Relaxed point defects in ZnMg3O4 (I4/mmm)

Each is one defect in a periodic cell, named by the atoms that it adds and removes. Nearby atoms may have rearranged, and its site needn't be the most stable one. Unless it was free, the lattice is the bulk crystal's, which may come from another functional.

One interstitial F atom (FMg36O48Zn12, atomic moments summing to 0.9 μB), loosely relaxed in r2SCAN:
97
Lattice="-6.328 -6.328 -4.2274 6.328 -6.328 -4.2274 4.2187 -4.2187 8.4548" pbc="T T T"
Mg -0.033 -10.524 -6.363
O 0.031 -12.626 -6.279
O 2.115 -10.537 -6.335
Zn 1.875 -10.795 -4.33
O 1.803 -8.045 -4.334
O 2.123 -12.713 -4.217
O -0.049 -10.538 -4.226
Mg -4.206 -8.426 -4.222
O -2.14 -8.449 -4.229
Mg -0.112 -8.401 -4.233
Mg 4.389 -8.283 -4.223
O -4.205 -6.311 -4.212
F 3.087 -9.512 -3.73
Mg 4.204 -10.55 -2.184
O -0.013 -8.456 -2.16
Mg 2.109 -8.457 -2.176
O 0.044 -4.211 -2.182
O 2.115 -14.764 -2.064
Mg 2.107 -12.669 -2.079
O 4.223 -12.677 -2.141
Mg -0.007 -10.558 -2.082
Mg -2.11 -8.458 -2.106
O 4.31 -8.357 -2.089
Mg 6.358 -8.439 -2.088
Mg -4.199 -6.365 -2.126
O -2.114 -6.371 -2.088
Mg 0.008 -6.335 -2.11
O 2.119 -6.311 -2.061
Mg 4.222 -6.309 -2.091
Mg -2.07 -4.233 -2.076
Mg 2.116 -4.211 -2.112
O 4.209 -4.219 -2.15
O 2.028 -10.637 -1.971
O -1.742 -4.504 -0.081
Mg 2.124 -14.75 0.002
O 4.233 -14.756 0.013
O 2.094 -12.68 0.024
O 6.333 -12.652 0.024
Zn 0 -12.641 0.002
Zn 4.218 -12.635 -0.007
O -0.023 -10.55 0.033
Mg 2.11 -10.558 0.014
O 4.219 -10.551 -0.011
Mg 6.317 -10.546 -0.005
O -2.112 -8.471 0.012
Zn 0.029 -8.472 -0.004
O 2.125 -8.457 -0.007
Zn 4.209 -8.458 -0.012
O 6.344 -8.438 0.009
Mg -2.062 -6.432 0.002
O 0.06 -6.426 0.006
Mg 2.125 -6.371 -0.001
Mg 6.273 -6.382 0.01
O 4.212 -6.316 0.017
Zn 0.133 -4.251 0.01
O 2.117 -4.223 0.011
Zn 4.196 -4.227 0.011
O 0.054 -2.076 0.013
O 6.324 -10.501 2.041
Mg 2.092 -12.652 2.107
O 4.176 -12.651 2.129
Mg 6.309 -12.614 2.132
Mg -0.001 -10.538 2.126
O 2.096 -10.542 2.08
Mg 4.207 -10.534 2.11
Mg 8.432 -10.528 2.117
Mg -2.098 -8.442 2.129
Mg 2.106 -8.437 2.117
Mg 6.323 -8.428 2.099
Mg 0.006 -6.332 2.119
O 2.114 -6.333 2.08
Mg 4.208 -6.33 2.123
O 6.309 -6.343 2.071
Mg 2.117 -4.234 2.14
O 2.118 -2.125 2.081
O 0.004 -12.651 2.163
O 0.005 -8.442 2.178
O 4.211 -8.428 2.156
O 0.028 -4.222 2.178
O 4.215 -4.226 2.165
Zn -2.075 -10.51 4.24
Zn 2.091 -10.519 4.237
O 4.133 -10.486 4.222
O 8.464 -10.501 4.238
Zn 6.3 -10.398 4.229
Mg 0.009 -8.412 4.25
Mg 4.193 -8.412 4.229
O 6.33 -8.419 4.219
Zn 2.1 -6.324 4.247
O 4.217 -6.323 4.237
O 2.118 -4.233 4.246
Mg 4.218 -4.226 4.245
Zn 2.112 -2.144 4.245
O 2.096 -8.404 4.254
Mg 4.242 -6.329 6.342
O 4.218 -4.218 6.32
O 2.113 -6.32 6.443

One interstitial F atom (FMg69O92Zn23, charge -1), relaxed in r2SCAN:
185
Lattice="4.2187 -8.4374 -8.4548 10.5467 6.328 4.2274 6.328 -10.5467 4.2274" pbc="T T T"
Zn 4.223 -8.434 -8.438
O 6.343 -10.543 -6.381
O 6.337 -6.312 -6.392
Mg 8.424 -6.313 -6.362
Mg 6.34 -8.421 -6.339
O 8.442 -8.435 -6.302
Mg 4.233 -6.317 -6.341
O 12.912 -6.532 -4.446
O 10.339 -3.978 -4.442
Mg 12.69 -8.467 -4.259
Zn 10.476 -6.393 -4.33
Mg 8.401 -4.181 -4.259
O 10.549 -16.869 -4.229
O 8.431 -14.767 -4.226
Zn 10.538 -14.765 -4.236
Mg 8.435 -12.658 -4.229
O 10.536 -12.653 -4.232
O 8.438 -10.551 -4.232
Zn 6.339 -10.545 -4.213
Zn 10.547 -10.544 -4.232
O 6.339 -8.425 -4.225
Mg 8.428 -8.445 -4.221
O 10.545 -8.439 -4.239
O 4.235 -6.312 -4.224
Zn 6.331 -6.325 -4.233
O 8.433 -6.323 -4.24
Mg 4.225 -4.215 -4.234
O 6.318 -4.216 -4.236
Mg 12.698 -4.186 -4.246
F 11.583 -5.302 -3.201
O 8.441 -12.658 -2.158
O 12.641 -12.643 -2.173
O 8.387 -8.488 -2.153
O 12.658 -8.443 -2.158
O 16.883 -8.443 -2.153
O 4.22 -4.214 -2.157
O 8.42 -4.216 -2.159
Mg 8.443 -14.767 -2.12
O 10.549 -14.759 -2.082
Mg 12.646 -14.752 -2.134
O 14.71 -14.754 -2.14
Mg 10.544 -12.65 -2.121
Mg 14.765 -12.644 -2.119
O 6.333 -10.56 -2.06
Mg 8.428 -10.555 -2.107
O 10.538 -10.546 -2.072
Mg 12.651 -10.54 -2.117
O 14.76 -10.543 -2.073
Mg 16.874 -10.548 -2.131
Mg 10.518 -8.45 -2.082
Mg 6.324 -8.447 -2.109
Mg 14.772 -8.444 -2.124
Mg 8.41 -6.352 -2.084
Mg 12.683 -6.365 -2.08
Mg 4.225 -6.326 -2.116
O 6.323 -6.327 -2.066
O 14.781 -6.335 -2.052
Mg 16.875 -6.331 -2.106
Mg 6.328 -4.217 -2.116
Mg 10.502 -4.212 -2.084
Mg 14.811 -4.192 -2.083
O 2.118 -2.11 -2.072
Mg 4.218 -2.11 -2.108
O 6.315 -2.108 -2.066
Mg 8.429 -2.107 -2.125
O 10.543 -2.104 -2.059
Mg 12.685 -2.074 -2.085
O 14.825 -2.053 -2.063
O 10.339 -6.519 -1.855
O 12.862 -4.025 -1.946
O 8.46 -14.761 -0.022
Zn 8.44 -12.656 0.001
O 10.55 -12.654 -0.002
Zn 12.641 -12.638 -0.007
O 14.683 -12.601 -0.004
Zn 16.86 -12.618 -0.011
O 19.006 -12.644 0
Mg 6.333 -10.551 0.004
O 8.435 -10.558 0.009
Mg 10.539 -10.55 0.013
O 16.873 -10.555 -0.001
Mg 18.989 -10.55 -0.002
O 12.639 -10.528 0.002
Mg 14.747 -10.54 -0.003
O 6.32 -8.442 0.008
Zn 8.438 -8.432 -0.001
Zn 12.641 -8.44 0.003
O 14.769 -8.443 0.003
Zn 16.868 -8.438 0.002
Mg 10.516 -6.355 0.048
O 4.219 -6.323 0.002
Mg 6.314 -6.331 0.014
O 12.661 -6.347 0.017
Mg 14.773 -6.325 0.008
O 16.886 -6.337 0.005
Zn 4.221 -4.221 -0.004
O 6.315 -4.218 0.002
Zn 8.429 -4.232 -0.002
O 10.533 -4.219 0.012
Zn 12.676 -4.204 0.015
O 14.833 -4.216 0.048
Mg 2.11 -2.103 0.001
O 4.215 -2.117 0.004
Mg 6.327 -2.115 -0.005
O 8.43 -2.127 -0.015
Mg 10.556 -2.108 -0.001
Mg 14.775 -2.103 0.002
O 12.669 -2.048 0.043
O 2.119 0.004 0.001
Zn 4.221 -0.007 -0.002
O 6.322 -0.002 -0.004
Zn 8.445 -0.016 -0.007
O 10.551 0 -0.013
Zn 12.664 0.011 0.01
O 10.533 -8.491 0.068
O 8.371 -6.33 0.068
O 10.607 2.109 2
O 10.543 -10.562 2.088
Mg 16.876 -10.552 2.116
O 6.331 -10.548 2.069
Mg 8.433 -10.548 2.118
Mg 12.651 -10.547 2.115
O 14.761 -10.543 2.076
O 18.991 -10.536 2.068
Mg 10.541 -8.452 2.129
Mg 6.326 -8.443 2.116
Mg 14.764 -8.44 2.114
O 16.878 -8.44 2.15
Mg 4.214 -6.332 2.118
O 6.304 -6.326 2.086
Mg 8.415 -6.33 2.126
O 10.54 -6.329 2.092
Mg 12.66 -6.334 2.112
O 14.77 -6.337 2.077
Mg 16.877 -6.33 2.114
Mg 6.32 -4.218 2.112
Mg 10.542 -4.213 2.105
O 12.663 -4.22 2.139
Mg 14.781 -4.221 2.116
Mg 4.217 -2.112 2.113
O 6.318 -2.116 2.066
Mg 8.439 -2.122 2.095
O 10.55 -2.116 2.061
Mg 12.663 -2.097 2.109
O 14.779 -2.104 2.075
O 8.438 -0.057 2.091
Mg 6.336 -0.015 2.095
Mg 10.557 0.002 2.108
O 6.328 2.111 2.063
Mg 8.481 2.088 2.075
Mg 12.663 2.109 2.098
O 8.428 -8.443 2.167
O 12.656 -8.442 2.164
O 4.213 -4.222 2.155
O 8.426 -4.217 2.158
O 12.674 0.011 2.157
Mg 8.433 -8.436 4.225
O 10.547 -8.441 4.223
Mg 12.659 -8.437 4.223
O 14.768 -8.437 4.217
Mg 16.891 -8.441 4.21
O 8.418 -6.322 4.213
Zn 10.535 -6.32 4.219
O 12.656 -6.324 4.214
Zn 14.771 -6.326 4.23
O 16.884 -6.33 4.217
Mg 8.43 -4.211 4.22
O 10.54 -4.202 4.208
Mg 12.661 -4.205 4.206
O 14.775 -4.224 4.216
O 8.424 -2.113 4.218
Zn 10.555 -2.119 4.22
O 12.685 -2.109 4.204
Zn 14.77 -2.115 4.224
O 10.603 -0.08 4.223
Mg 12.666 -0.013 4.222
Zn 10.597 2.09 4.212
O 12.654 2.109 4.229
O 10.566 4.24 4.228
O 12.656 -4.165 6.228
Mg 12.637 -6.284 6.303
Mg 16.885 -6.337 6.336
Mg 14.76 -4.214 6.335
O 14.774 -6.322 6.37
O 14.769 -2.107 6.382

One interstitial F atom (FMg69O92Zn23, charge +1), relaxed in r2SCAN:
185
Lattice="4.2187 -8.4374 -8.4548 10.5467 6.328 4.2274 6.328 -10.5467 4.2274" pbc="T T T"
O 6.326 -10.558 -6.379
Mg 6.321 -8.474 -6.308
O 8.434 -8.441 -6.307
O 6.306 -6.415 -6.317
Mg 8.436 -6.333 -6.321
Mg 4.205 -6.331 -6.232
F 10.43 -16.988 -4.213
O 8.422 -14.787 -4.225
Zn 10.365 -14.598 -4.241
Mg 8.405 -12.613 -4.225
O 10.561 -12.618 -4.236
Zn 6.323 -10.55 -4.214
O 8.435 -10.542 -4.23
Zn 10.54 -10.515 -4.234
O 12.651 -10.499 -4.233
O 6.322 -8.462 -4.212
Mg 8.434 -8.439 -4.226
O 10.539 -8.43 -4.232
Mg 12.653 -8.427 -4.231
Zn 6.329 -6.357 -4.193
O 4.205 -6.342 -4.194
O 8.436 -6.326 -4.223
Zn 10.542 -6.329 -4.226
O 12.649 -6.333 -4.229
Mg 4.187 -4.214 -4.187
O 6.318 -4.222 -4.195
Mg 8.437 -4.217 -4.22
O 10.541 -4.216 -4.23
Mg 12.639 -4.242 -4.227
O 12.136 -15.232 -3.849
O 8.436 -12.655 -2.159
O 12.643 -12.671 -2.177
O 8.436 -8.44 -2.158
O 12.651 -8.435 -2.155
O 8.437 -4.212 -2.154
O 12.66 -4.221 -2.164
Mg 8.418 -14.77 -2.075
O 14.738 -14.771 -2.082
Mg 10.543 -12.653 -2.093
Mg 14.755 -12.65 -2.129
O 6.33 -10.553 -2.066
Mg 8.439 -10.546 -2.114
O 10.545 -10.547 -2.073
Mg 12.652 -10.531 -2.105
O 14.759 -10.54 -2.069
Mg 16.863 -10.546 -2.119
Mg 6.328 -8.446 -2.113
Mg 10.546 -8.436 -2.118
Mg 14.759 -8.438 -2.111
O 16.879 -8.442 -2.147
Mg 4.214 -6.333 -2.107
O 6.325 -6.331 -2.075
Mg 8.441 -6.326 -2.12
O 10.548 -6.326 -2.084
Mg 12.659 -6.332 -2.119
O 14.769 -6.336 -2.075
Mg 16.874 -6.333 -2.115
O 4.213 -4.217 -2.14
Mg 6.325 -4.213 -2.111
Mg 10.549 -4.215 -2.117
Mg 14.761 -4.244 -2.099
O 2.105 -2.111 -2.066
Mg 4.218 -2.107 -2.109
O 6.322 -2.102 -2.074
Mg 8.433 -2.098 -2.12
O 10.548 -2.104 -2.089
Mg 12.651 -2.117 -2.112
O 14.756 -2.11 -2.089
O 10.473 -14.779 -1.989
Mg 12.62 -14.78 -1.982
Zn 8.439 -12.659 0.007
O 14.751 -12.658 -0.008
Zn 16.853 -12.664 -0.001
O 18.997 -12.658 -0.001
O 10.543 -12.647 0.014
Zn 12.652 -12.645 0.009
Mg 6.329 -10.555 -0.001
Mg 18.881 -10.571 0.006
O 8.432 -10.543 0.006
Mg 10.544 -10.542 0.004
O 12.647 -10.545 0.001
Mg 14.754 -10.546 -0.003
O 16.855 -10.548 -0.002
O 6.336 -8.436 -0.004
Zn 8.448 -8.446 -0.028
O 10.538 -8.44 -0.004
Zn 12.656 -8.435 -0.002
O 14.761 -8.437 0.001
Zn 16.842 -8.429 0.002
O 4.229 -6.332 0.005
Mg 6.322 -6.317 -0.019
O 8.435 -6.332 -0.037
Mg 10.576 -6.319 -0.03
O 12.675 -6.328 -0.023
Mg 14.765 -6.33 -0.003
O 16.875 -6.331 0.001
Zn 4.225 -4.222 -0.004
O 6.325 -4.217 -0.008
Zn 8.449 -4.184 -0.023
O 10.559 -4.206 -0.021
Zn 12.657 -4.219 -0.003
O 14.767 -4.222 -0.003
Mg 2.122 -2.138 0.004
O 4.218 -2.108 0.001
Mg 6.333 -2.101 -0.007
O 8.438 -2.079 -0.024
Mg 10.55 -2.102 -0.01
O 12.661 -2.106 -0.007
Mg 14.759 -2.125 0.014
O 2.074 -0.032 0.006
Zn 4.249 -0.025 0.002
O 6.329 0.007 -0.002
Zn 8.438 0.011 -0.007
O 10.551 0.004 -0.008
Zn 12.642 -0.006 0.023
O 12.633 2.107 0.027
Mg 6.335 -8.432 2.043
Mg 8.463 -6.309 1.964
O 10.601 -6.318 1.999
Mg 8.436 -10.559 2.104
O 18.991 -10.554 2.056
O 6.33 -10.534 2.1
O 10.537 -10.536 2.087
Mg 12.655 -10.539 2.112
O 14.762 -10.539 2.065
Mg 16.861 -10.548 2.121
Mg 10.556 -8.415 2.104
Mg 14.761 -8.435 2.114
Mg 4.207 -6.329 2.095
O 6.342 -6.334 2.089
Mg 12.671 -6.32 2.083
O 14.771 -6.327 2.073
Mg 16.874 -6.329 2.118
Mg 6.343 -4.19 2.088
Mg 10.561 -4.203 2.098
O 12.673 -4.209 2.149
Mg 14.769 -4.22 2.114
O 8.442 -4.141 2.078
Mg 4.222 -2.109 2.112
O 6.325 -2.095 2.065
Mg 8.446 -2.074 2.079
O 10.558 -2.088 2.059
Mg 12.66 -2.105 2.112
O 14.77 -2.114 2.08
Mg 6.327 0.006 2.112
O 8.436 0.012 2.147
Mg 10.548 0.003 2.111
O 6.325 2.117 2.07
Mg 8.438 2.108 2.115
O 10.543 2.104 2.078
Mg 12.649 2.104 2.125
O 8.417 -8.432 2.2
O 12.657 -8.434 2.154
O 16.874 -8.439 2.152
O 4.226 -4.224 2.164
O 12.657 0 2.162
O 8.816 -5.959 3.851
O 10.552 -8.436 4.237
Mg 12.671 -8.448 4.226
O 14.768 -8.432 4.227
Mg 16.871 -8.44 4.233
Zn 10.701 -6.313 4.234
O 12.686 -6.32 4.229
Zn 14.778 -6.325 4.227
O 16.878 -6.326 4.233
Mg 12.675 -4.188 4.224
O 14.777 -4.213 4.237
Mg 8.467 -4.058 4.201
O 10.601 -4.137 4.216
Zn 10.572 -2.084 4.219
O 12.688 -2.091 4.236
Zn 14.767 -2.11 4.214
O 10.55 -0.001 4.23
Mg 12.661 0.003 4.228
Zn 10.544 2.086 4.233
O 12.665 2.101 4.233
O 10.546 4.166 4.228
Zn 10.526 6.162 4.232
Mg 8.544 -8.601 4.253
Mg 16.875 -6.352 6.332
O 12.659 -4.218 6.307
Mg 14.766 -4.22 6.345
Mg 12.666 -6.327 6.356
O 14.771 -6.327 6.386
O 14.79 -2.106 6.409
